Relaxed structures: Pbam PbZrO3(001) on Fm-3m PbS(100)

1 cell of PbZrO3(001) on 4 of PbS(100), with [100] along [001]; the film is strained by +1.1% and +0.7% in the plane and −0.4% along its normal. The learned potential PET-MAD placed the film on the substrate, for up to three pairs of terminations. DFT then relaxed up to 6 Å on each side of the interface, with the rest of the substrate held and the rest of the film rigid, and the same atoms of each slab alone.

The strained slab of Pbam PbZrO3(001) alone (72 O, 24 Pb and 24 Zr atoms), relaxed in r2SCAN+rVV10:
120
Lattice="4.2033 4.2033 0 -8.4066 8.4066 0 0 0 35.84" pbc="T T F"
O -0.047 6.265 6.58
O -6.35 8.366 6.586
O -2.147 4.162 6.694
O -4.25 10.469 6.692
Zr -2.055 6.174 6.973
Zr 1.961 6.354 6.971
Zr -6.261 10.376 6.973
Zr -2.24 10.561 6.974
O 1.994 4.128 7.15
O -0.081 2.001 7.151
O -4.214 6.323 7.154
O -2.089 8.401 7.153
Pb -0.1 0.208 8.761
Pb 0.2 4.106 8.76
Pb -4.197 8.118 8.763
Pb -0.294 8.424 8.761
O -1.783 6.135 8.893
O 1.692 6.389 8.892
O -6.479 6.626 8.896
O -6.227 10.11 8.895
O -0.079 1.908 10.629
O 1.9 4.132 10.636
O -4.219 6.417 10.628
O -1.999 8.397 10.629
Zr -2.119 2.121 10.953
Zr -2.178 6.205 10.955
Zr -2.211 10.437 10.958
Zr -6.29 10.498 10.957
O -2.146 4.163 11.18
O -4.251 10.467 11.183
O -0.046 6.268 11.312
O -6.356 8.367 11.312
O 1.673 2.203 12.977
Pb 0.156 4.406 12.979
O 2.196 5.906 12.977
O -5.969 6.127 12.978
O -2.293 6.627 12.977
Pb -4.496 8.147 12.977
Pb -0.239 8.11 12.979
Pb -8.207 8.586 12.979
O -0.047 6.27 14.643
O -6.352 8.368 14.644
O -2.148 4.163 14.845
O -4.249 10.466 14.833
Zr -2.107 2.113 15.015
Zr -2.187 6.212 15.015
Zr -2.206 10.429 15.014
Zr -6.291 10.508 15.015
O -0.082 1.854 15.271
O 1.843 4.127 15.264
O -4.213 6.47 15.274
O -1.944 8.403 15.268
Pb 0.103 0.217 17.059
Pb 0.193 4.312 17.059
O -1.694 6.239 17.057
O 1.601 6.287 17.057
O -6.386 6.717 17.057
Pb -4.389 8.104 17.056
Pb -0.284 8.208 17.056
O -6.322 10.023 17.056
O -0.082 1.853 18.843
O 1.844 4.127 18.85
O -4.214 6.476 18.842
O -1.941 8.403 18.845
Zr -2.107 2.113 19.099
Zr -2.187 6.212 19.1
Zr -2.205 10.429 19.101
Zr -6.291 10.508 19.1
O -2.148 4.163 19.267
O -4.249 10.464 19.281
O -0.046 6.268 19.471
O -6.356 8.367 19.471
O 1.673 2.203 21.136
Pb 0.156 4.406 21.138
O 2.196 5.906 21.136
O -5.969 6.127 21.137
O -2.293 6.627 21.136
Pb -4.496 8.147 21.136
Pb -0.239 8.11 21.138
Pb -8.207 8.586 21.138
O -0.047 6.27 22.802
O -6.352 8.368 22.803
O -2.148 4.163 23.004
O -4.249 10.466 22.992
Zr -2.107 2.113 23.174
Zr -2.187 6.212 23.174
Zr -2.206 10.429 23.173
Zr -6.291 10.508 23.174
O -0.082 1.854 23.43
O 1.843 4.127 23.422
O -4.213 6.47 23.433
O -1.944 8.403 23.427
Pb 0.105 0.227 25.21
Pb 0.218 4.309 25.207
O 1.638 6.233 25.223
O -1.728 6.294 25.223
O -6.326 6.684 25.221
Pb -4.4 8.098 25.204
Pb -0.31 8.214 25.202
O -6.382 10.056 25.222
O -0.137 1.652 27.09
O 1.652 4.07 27.079
O -4.157 6.677 27.079
O -1.731 8.458 27.087
Zr -2.131 6.184 27.298
Zr 2.034 6.341 27.298
Zr -6.269 10.453 27.299
Zr -2.226 10.488 27.299
O -2.162 4.162 27.439
O -4.247 10.465 27.445
O -0.048 6.254 27.605
O -6.352 8.367 27.602
Pb -0.55 8.223 29.248
Pb 0.1 0.465 29.255
O 1.519 2.251 29.256
Pb 0.457 4.308 29.258
O 2.239 5.72 29.255
O -5.809 6.082 29.255
O -2.338 6.803 29.255
Pb -4.394 7.866 29.256

The interface (72 O, 56 Pb, 32 S and 24 Zr atoms), relaxed in r2SCAN+rVV10:
184
Lattice="4.2033 4.2033 0 -8.4066 8.4066 0 0 0 60.48" pbc="T T F"
S 0.006 0.008 7.407
Pb -2.097 2.104 7.361
S -4.197 4.211 7.407
S 0.006 4.211 7.407
Pb -6.301 6.307 7.361
Pb -2.097 6.307 7.361
S -4.197 8.414 7.407
Pb -6.3 10.511 7.361
S -2.096 2.099 10.138
S -6.3 6.302 10.138
S -2.096 6.302 10.138
S -6.3 10.505 10.138
Pb -4.201 4.201 10.182
Pb 0.003 4.201 10.182
Pb -8.404 8.404 10.182
Pb -4.201 8.404 10.182
S 0 0 13.291
Pb -2.102 2.102 13.291
Pb 2.102 2.102 13.291
S -4.203 4.203 13.291
S 0 4.203 13.291
Pb -6.305 6.305 13.291
Pb -2.102 6.305 13.291
S -4.203 8.407 13.291
Pb 0 0 16.263
S -2.102 2.102 16.263
S 2.102 2.102 16.263
Pb -4.203 4.203 16.263
Pb 0 4.203 16.263
S -6.305 6.305 16.263
S -2.102 6.305 16.263
Pb -4.203 8.407 16.263
S 0 0 19.235
Pb -2.102 2.102 19.235
Pb 2.102 2.102 19.235
S -4.203 4.203 19.235
S 0 4.203 19.235
Pb -6.305 6.305 19.235
Pb -2.102 6.305 19.235
S -4.203 8.407 19.235
Pb 0 0 22.207
S -2.102 2.102 22.207
S 2.102 2.102 22.207
Pb -4.203 4.203 22.207
Pb 0 4.203 22.207
S -6.305 6.305 22.207
S -2.102 6.305 22.207
Pb -4.203 8.407 22.207
Pb -2.093 2.103 25.163
Pb 2.079 2.117 25.164
S -0.018 4.226 25.249
Pb -2.091 6.305 25.163
Pb -2.087 10.487 25.164
S -4.17 4.174 25.276
S -4.225 8.427 25.291
S -4.173 12.577 25.297
S 2.081 2.153 28.009
S 2.104 6.189 28.023
S -6.217 6.254 28.007
S -2.174 6.283 28.023
Pb -4.152 12.519 28.239
Pb -4.098 4.191 28.298
Pb -4.312 8.476 28.273
Pb -0.017 4.335 28.389
O -2.428 4.15 30.528
O -0.023 5.916 30.503
O -6.284 8.375 30.464
O -4.204 10.471 30.46
Zr -2.061 2.127 30.694
O -0.007 2.22 30.745
Zr -2.064 6.329 30.697
Zr -6.309 10.394 30.704
Zr -2.198 10.489 30.696
O -1.922 8.377 30.751
O 2.179 4.171 30.949
O -4.189 6.353 30.954
Pb -4.055 4.399 32.496
Pb 0.209 4.36 32.51
O -1.931 5.968 32.682
O 1.761 6.407 32.683
O -6.449 6.581 32.694
O -5.994 10.324 32.697
Pb 3.916 3.988 32.759
Pb -4.416 8.116 32.763
O 2.087 4.152 34.348
O -4.218 6.257 34.344
O -0.028 1.995 34.57
O -2.17 8.353 34.585
Zr 1.998 2.032 34.744
Zr -2.087 2.102 34.739
Zr -2.079 6.292 34.734
Zr -2.144 10.382 34.74
O -2.287 4.127 35.009
O -0.048 6.087 35.016
O -6.07 8.403 34.951
O -4.175 10.701 34.962
O 2.052 2.511 36.77
Pb -3.98 4.309 36.772
Pb 0.134 4.417 36.773
O 2.115 5.817 36.77
O -5.867 6.236 36.77
O -2.572 6.284 36.77
Pb -4.457 8.205 36.769
Pb -4.358 12.304 36.769
O -2.328 4.124 38.563
O -0.051 6.053 38.556
O -6.113 8.4 38.558
O -4.183 10.676 38.555
Zr -2.057 2.098 38.813
Zr -2.076 6.314 38.812
Zr -6.377 10.426 38.814
Zr -2.156 10.412 38.814
O -0.015 2.055 38.994
O -2.117 8.364 38.98
O 2.082 4.161 39.184
O -4.219 6.265 39.184
Pb 3.941 3.94 40.849
O -1.976 5.902 40.849
O 1.704 6.404 40.85
O -6.465 6.624 40.849
O -5.938 10.327 40.85
Pb -4.016 4.403 40.851
Pb 0.231 4.379 40.851
Pb -4.412 8.107 40.851
O 2.086 4.161 42.516
O -4.219 6.267 42.516
O -0.015 2.057 42.705
O -2.117 8.363 42.717
Zr -2.057 2.099 42.887
Zr -2.076 6.313 42.887
Zr -6.379 10.426 42.886
Zr -2.156 10.412 42.887
O -2.329 4.124 43.136
O -0.051 6.055 43.143
O -6.116 8.4 43.14
O -4.182 10.671 43.146
O 2.052 2.511 44.929
Pb -3.98 4.309 44.931
Pb 0.134 4.417 44.931
O 2.115 5.817 44.929
O -5.867 6.236 44.929
O -2.572 6.284 44.929
Pb -4.457 8.205 44.928
Pb -4.358 12.304 44.928
O -2.328 4.124 46.722
O -0.051 6.053 46.715
O -6.113 8.4 46.717
O -4.183 10.676 46.714
Zr -2.057 2.098 46.972
Zr -2.076 6.314 46.971
Zr -6.377 10.426 46.973
Zr -2.156 10.412 46.972
O -2.117 8.364 47.139
O -0.015 2.055 47.153
O 2.082 4.161 47.343
O -4.219 6.265 47.343
Pb 3.921 3.945 48.996
Pb -4.005 4.42 48.995
Pb 0.244 4.375 48.997
O -1.968 5.9 49.012
O 1.718 6.412 49.012
O -6.471 6.626 49.012
Pb -4.432 8.098 48.997
O -5.95 10.317 49.012
O 2.085 4.159 50.543
O -4.22 6.263 50.547
O -0.016 2.056 50.996
O -2.118 8.364 51.008
Zr -2.09 2.095 51.066
Zr -2.082 6.289 51.067
Zr -6.35 10.431 51.066
Zr -2.155 10.442 51.069
O -2.489 4.106 51.335
O -0.07 5.889 51.338
O -5.951 8.418 51.338
O -4.166 10.84 51.343
O 2.005 2.732 53.018
O 2.162 5.586 53.016
O -5.647 6.188 53.02
O -2.793 6.331 53.018
Pb 3.842 3.995 53.125
Pb 0.323 4.327 53.122
Pb -4.065 4.499 53.113
Pb -4.377 8.021 53.118

The strained slab of Pbam PbZrO3(001) alone (72 O, 24 Pb and 24 Zr atoms), relaxed in r2SCAN+rVV10:
120
Lattice="4.2033 4.2033 0 -8.4066 8.4066 0 0 0 35.84" pbc="T T F"
O -2.148 4.161 6.54
O -0.009 6.227 6.539
O -6.207 8.306 6.742
O -4.271 10.564 6.748
O -0.074 1.87 6.838
O -2.296 8.301 6.834
Zr 1.997 1.995 6.915
Zr -1.972 6.163 6.896
Zr 1.992 6.4 6.9
Zr -2.18 10.38 6.91
O 2.022 4.12 7.089
O -4.252 6.188 7.088
Pb 4.022 4.101 8.377
Pb -4.273 8.21 8.355
O -1.949 5.98 8.841
O 1.814 6.431 8.842
O -6.253 10.273 8.836
O -2.301 10.519 8.834
Pb 0.282 4.247 9.016
Pb -4.131 4.464 8.983
O 2.113 4.168 10.515
O -4.207 6.269 10.521
O -0.002 2.205 10.783
O -1.978 8.367 10.8
Zr -2.021 2.078 10.92
Zr -2.1 6.348 10.917
Zr -6.32 10.419 10.918
Zr -2.153 10.458 10.913
O -2.39 4.113 11.107
O -0.057 5.976 11.097
O -6.207 8.384 11.207
O -4.19 10.571 11.211
O 2.053 2.507 12.942
Pb -3.979 4.305 12.944
Pb 0.134 4.413 12.944
O 2.116 5.813 12.941
O -5.866 6.232 12.942
O -2.571 6.28 12.942
Pb -4.456 8.201 12.941
Pb -4.357 12.3 12.941
O -2.327 4.12 14.735
O -0.05 6.049 14.728
O -6.112 8.396 14.73
O -4.182 10.672 14.727
Zr -2.056 2.094 14.985
Zr -2.076 6.31 14.984
Zr -6.377 10.422 14.986
Zr -2.156 10.408 14.985
O -0.014 2.051 15.166
O -2.117 8.36 15.152
O 2.083 4.157 15.356
O -4.218 6.261 15.356
Pb -4.016 4.399 17.023
Pb 0.232 4.375 17.023
O -1.975 5.899 17.021
O 1.705 6.4 17.021
O -6.465 6.62 17.021
Pb -4.411 8.103 17.023
O -5.937 10.323 17.022
Pb -4.464 12.343 17.021
O 2.087 4.157 18.688
O -4.218 6.263 18.687
O -0.014 2.053 18.877
O -2.116 8.36 18.889
Zr -2.056 2.095 19.059
Zr -2.075 6.309 19.059
Zr -6.378 10.422 19.058
Zr -2.155 10.408 19.059
O -2.328 4.12 19.308
O -0.05 6.051 19.315
O -6.115 8.396 19.312
O -4.181 10.667 19.318
O 2.053 2.507 21.101
Pb -3.979 4.305 21.103
Pb 0.134 4.413 21.103
O 2.116 5.813 21.1
O -5.866 6.232 21.101
O -2.571 6.28 21.101
Pb -4.456 8.201 21.1
Pb -4.357 12.3 21.1
O -2.327 4.12 22.894
O -0.05 6.049 22.887
O -6.112 8.396 22.889
O -4.182 10.672 22.886
Zr -2.056 2.094 23.144
Zr -2.076 6.31 23.143
Zr -6.377 10.422 23.145
Zr -2.156 10.408 23.144
O -0.014 2.051 23.325
O -2.117 8.36 23.311
O 2.083 4.157 23.515
O -4.218 6.261 23.515
Pb 3.922 3.941 25.167
Pb -4.004 4.416 25.167
Pb 0.245 4.371 25.169
O -1.967 5.896 25.184
O 1.719 6.408 25.184
O -6.471 6.622 25.184
Pb -4.431 8.095 25.168
O -5.949 10.313 25.184
O 2.086 4.155 26.715
O -4.219 6.259 26.719
Zr -2.089 2.092 27.238
O -0.015 2.052 27.168
Zr -2.081 6.285 27.239
O -2.117 8.361 27.18
Zr -6.35 10.427 27.238
Zr -2.154 10.438 27.241
O -2.489 4.102 27.506
O -0.069 5.885 27.51
O -5.95 8.414 27.51
O -4.165 10.836 27.515
O 2.006 2.728 29.19
O 2.162 5.582 29.188
O -5.646 6.184 29.192
O -2.792 6.327 29.189
Pb 3.843 3.991 29.297
Pb 0.324 4.323 29.294
Pb -4.064 4.495 29.285
Pb -4.376 8.018 29.29

The interface (72 O, 56 Pb, 32 S and 24 Zr atoms), relaxed in r2SCAN+rVV10:
184
Lattice="4.2033 4.2033 0 -8.4066 8.4066 0 0 0 60.48" pbc="T T F"
S 0.006 0.008 7.235
Pb -2.097 2.104 7.189
S -4.197 4.211 7.235
S 0.006 4.211 7.235
Pb -6.301 6.307 7.189
Pb -2.097 6.307 7.189
S -4.197 8.414 7.235
Pb -6.3 10.511 7.189
S -2.096 2.099 9.966
Pb -4.201 4.201 10.01
Pb 0.003 4.201 10.01
S -6.3 6.302 9.966
S -2.096 6.302 9.966
Pb -8.404 8.404 10.01
Pb -4.201 8.404 10.01
S -6.3 10.505 9.966
S 0 0 13.119
Pb -2.102 2.102 13.119
Pb 2.102 2.102 13.119
S -4.203 4.203 13.119
S 0 4.203 13.119
Pb -6.305 6.305 13.119
Pb -2.102 6.305 13.119
S -4.203 8.407 13.119
Pb 0 0 16.091
S -2.102 2.102 16.091
S 2.102 2.102 16.091
Pb -4.203 4.203 16.091
Pb 0 4.203 16.091
S -6.305 6.305 16.091
S -2.102 6.305 16.091
Pb -4.203 8.407 16.091
S 0 0 19.063
Pb -2.102 2.102 19.063
Pb 2.102 2.102 19.063
S -4.203 4.203 19.063
S 0 4.203 19.063
Pb -6.305 6.305 19.063
Pb -2.102 6.305 19.063
S -4.203 8.407 19.063
Pb 0 0 22.035
S -2.102 2.102 22.035
S 2.102 2.102 22.035
Pb -4.203 4.203 22.035
Pb 0 4.203 22.035
S -6.305 6.305 22.035
S -2.102 6.305 22.035
Pb -4.203 8.407 22.035
Pb 2.104 2.105 25.009
Pb -6.301 6.309 25.009
Pb -2.111 6.297 25.01
Pb 2.095 6.298 25.009
S 0.008 4.191 25.072
S 4.194 4.21 25.072
S -4.194 8.396 25.072
S -0.01 8.409 25.073
S 2.143 2.159 27.9
S 2.064 6.235 27.899
S -6.24 6.339 27.898
S -2.162 6.256 27.901
Pb -4.222 4.222 28.05
Pb -4.193 8.379 28.049
Pb 0.017 4.186 28.054
Pb 4.173 4.21 28.056
O 0.552 4.197 30.651
O 3.622 4.195 30.651
O -4.216 4.767 30.653
O -4.218 7.836 30.653
Pb 2.121 2.398 30.816
Pb 2.056 5.995 30.817
Pb -6.013 6.332 30.812
Pb -2.416 6.267 30.816
O -2.102 4.391 32.516
O 0.176 6.313 32.516
O -6.333 8.211 32.514
O -4.414 10.489 32.517
O -0.018 2.095 32.738
Zr -0.094 4.173 32.676
Zr -0.035 8.319 32.676
Zr -8.339 8.421 32.675
O -2.115 8.406 32.74
Zr -4.193 8.481 32.676
O 2.085 4.2 33.053
O -4.218 6.302 33.054
Pb 2.319 2.361 34.739
O -3.863 4.077 34.732
O -0.139 4.546 34.732
Pb 1.864 6.024 34.738
Pb -2.384 6.067 34.735
Pb -6.043 6.524 34.735
O -4.572 8.527 34.732
O -4.098 12.255 34.731
O 2.087 4.201 36.397
O -4.218 6.299 36.397
O -0.014 2.095 36.598
O -2.116 8.398 36.586
Zr 0.027 0.044 36.768
Zr -0.054 4.143 36.768
Zr -4.158 8.44 36.768
Zr -0.073 8.36 36.767
O -2.08 4.402 37.027
O 0.19 6.334 37.021
O -6.355 8.192 37.024
O -4.43 10.465 37.017
O 0.439 4.17 38.81
O 3.734 4.218 38.81
O -4.252 4.648 38.81
Pb -2.255 6.035 38.809
Pb 1.849 6.14 38.809
Pb -6.17 6.555 38.812
O -4.189 7.955 38.81
Pb -6.081 10.65 38.812
O -2.08 4.407 40.595
O 0.193 6.334 40.598
O -6.355 8.191 40.596
O -4.429 10.465 40.603
Zr 0.026 0.045 40.852
Zr -0.054 4.144 40.853
Zr -4.157 8.439 40.853
Zr -0.072 8.361 40.854
O -0.015 2.095 41.02
O -2.115 8.396 41.034
O 2.087 4.199 41.224
O -4.222 6.298 41.224
Pb 2.289 2.337 42.891
O -3.836 4.058 42.89
O -0.16 4.559 42.889
Pb 1.894 6.041 42.891
Pb -2.363 6.078 42.889
Pb -6.073 6.517 42.891
O -4.6 8.541 42.889
O -4.077 12.244 42.889
O 2.087 4.201 44.555
O -4.218 6.299 44.556
O -2.116 8.398 44.745
O -0.014 2.095 44.757
Zr 0.027 0.044 44.927
Zr -0.054 4.143 44.927
Zr -4.158 8.44 44.927
Zr -0.073 8.36 44.926
O -2.08 4.402 45.186
O 0.19 6.334 45.18
O -6.355 8.192 45.183
O -4.43 10.465 45.176
O 0.439 4.17 46.969
O 3.734 4.218 46.969
O -4.252 4.648 46.969
Pb -2.255 6.035 46.968
Pb 1.849 6.14 46.968
Pb -6.17 6.555 46.971
O -4.189 7.955 46.968
Pb -6.081 10.65 46.971
O -2.08 4.407 48.754
O 0.193 6.334 48.757
O -6.355 8.191 48.755
O -4.429 10.465 48.762
Zr 0.023 0.034 49.006
Zr -0.053 4.157 49.006
Zr -4.178 8.444 49.001
Zr -0.057 8.358 49.002
O -0.014 2.095 49.133
O -2.116 8.4 49.158
O 2.087 4.198 49.469
O -4.221 6.298 49.469
O -0.234 4.388 51.073
O -8.199 8.205 51.072
O 0.195 8.187 51.07
O -4.426 8.613 51.07
Pb 2.117 2.375 51.223
Pb 2.051 6.012 51.229
Pb -6.036 6.33 51.204
Pb -2.406 6.264 51.206
O 2.09 4.194 52.735
O -4.219 6.297 52.729
O -0.016 2.094 53.007
Zr -0.184 4.202 53.003
Zr -0.011 8.238 52.997
Zr -8.254 8.392 53.002
O -2.115 8.394 53.002
Zr -4.225 8.561 52.998
O -2.165 4.279 53.301
O 0.075 6.248 53.282
O -6.27 8.319 53.302
O -4.3 10.547 53.286

The strained slab of Pbam PbZrO3(001) alone (72 O, 24 Pb and 24 Zr atoms), relaxed in r2SCAN+rVV10:
120
Lattice="4.2033 4.2033 0 -8.4066 8.4066 0 0 0 35.84" pbc="T T F"
Pb 2.22 2.434 6.617
Pb 1.951 5.956 6.617
Pb -2.459 6.158 6.614
Pb -5.98 6.436 6.615
O 0.657 4.133 6.69
O 3.515 4.258 6.69
O -4.284 4.868 6.691
O -4.153 7.726 6.691
O -2.059 4.59 8.382
O 0.378 6.355 8.383
O -6.377 8.002 8.383
O -4.615 10.443 8.385
Zr -0.047 4.175 8.632
Zr -8.389 8.422 8.632
Zr -4.195 8.432 8.633
Zr -0.038 8.367 8.633
O -0.012 2.094 8.669
O -2.117 8.4 8.675
O 2.087 4.198 9.129
O -4.218 6.298 9.13
Pb 2.309 2.355 10.712
O -3.841 4.057 10.688
O -0.155 4.567 10.688
Pb 1.868 6.035 10.712
Pb -2.379 6.076 10.71
Pb -6.056 6.52 10.71
O -4.594 8.539 10.688
O -4.078 12.231 10.688
O 2.087 4.201 12.357
O -4.218 6.299 12.358
O -2.115 8.397 12.547
O -0.014 2.094 12.559
Zr 0.027 0.044 12.729
Zr -0.053 4.143 12.729
Zr -4.157 8.439 12.729
Zr -0.072 8.36 12.728
O -2.079 4.401 12.988
O 0.19 6.334 12.982
O -6.355 8.192 12.985
O -4.429 10.465 12.977
O 0.439 4.17 14.771
O 3.734 4.218 14.771
O -4.252 4.648 14.771
Pb -2.255 6.035 14.77
Pb 1.849 6.139 14.77
Pb -6.17 6.554 14.773
O -4.188 7.954 14.77
Pb -6.08 10.649 14.773
O -2.08 4.406 16.556
O 0.193 6.334 16.559
O -6.355 8.191 16.557
O -4.429 10.465 16.564
Zr 0.026 0.044 16.813
Zr -0.054 4.143 16.814
Zr -4.157 8.438 16.814
Zr -0.071 8.36 16.815
O -0.015 2.094 16.981
O -2.115 8.395 16.995
O 2.088 4.199 17.185
O -4.222 6.298 17.185
Pb -2.362 6.078 18.849
O -4.076 12.243 18.85
Pb 2.29 2.337 18.852
O -3.835 4.058 18.851
O -0.159 4.558 18.85
Pb 1.894 6.041 18.852
Pb -6.073 6.516 18.852
O -4.6 8.541 18.85
O 2.087 4.201 20.516
O -4.218 6.299 20.517
O -0.014 2.094 20.718
O -2.115 8.397 20.706
Zr 0.027 0.044 20.888
Zr -0.053 4.143 20.888
Zr -4.157 8.439 20.887
Zr -0.072 8.36 20.887
O -2.079 4.401 21.147
O 0.19 6.334 21.14
O -6.355 8.192 21.144
O -4.429 10.465 21.136
O 0.439 4.17 22.93
O 3.734 4.218 22.93
O -4.252 4.648 22.93
Pb -2.255 6.035 22.929
Pb 1.849 6.139 22.929
Pb -6.17 6.554 22.932
O -4.188 7.954 22.929
Pb -6.08 10.649 22.932
O -2.08 4.406 24.715
O 0.193 6.334 24.718
O -6.355 8.191 24.716
O -4.429 10.465 24.723
Zr 0.023 0.034 24.967
Zr -0.053 4.157 24.967
Zr -4.177 8.444 24.962
Zr -0.056 8.358 24.962
O -0.013 2.095 25.094
O -2.116 8.4 25.119
O 2.088 4.197 25.43
O -4.221 6.298 25.43
O -0.234 4.388 27.033
O -8.199 8.204 27.033
O 0.196 8.186 27.031
O -4.426 8.612 27.031
Pb 2.117 2.375 27.183
Pb 2.051 6.011 27.19
Pb -6.036 6.33 27.165
Pb -2.406 6.263 27.166
O 2.09 4.194 28.696
O -4.218 6.296 28.69
O -0.016 2.093 28.968
Zr -0.184 4.201 28.964
Zr -0.01 8.237 28.958
Zr -8.254 8.391 28.963
O -2.114 8.393 28.963
Zr -4.224 8.561 28.959
O 0.076 6.247 29.243
O -4.3 10.547 29.247
O -2.165 4.278 29.262
O -6.27 8.319 29.262
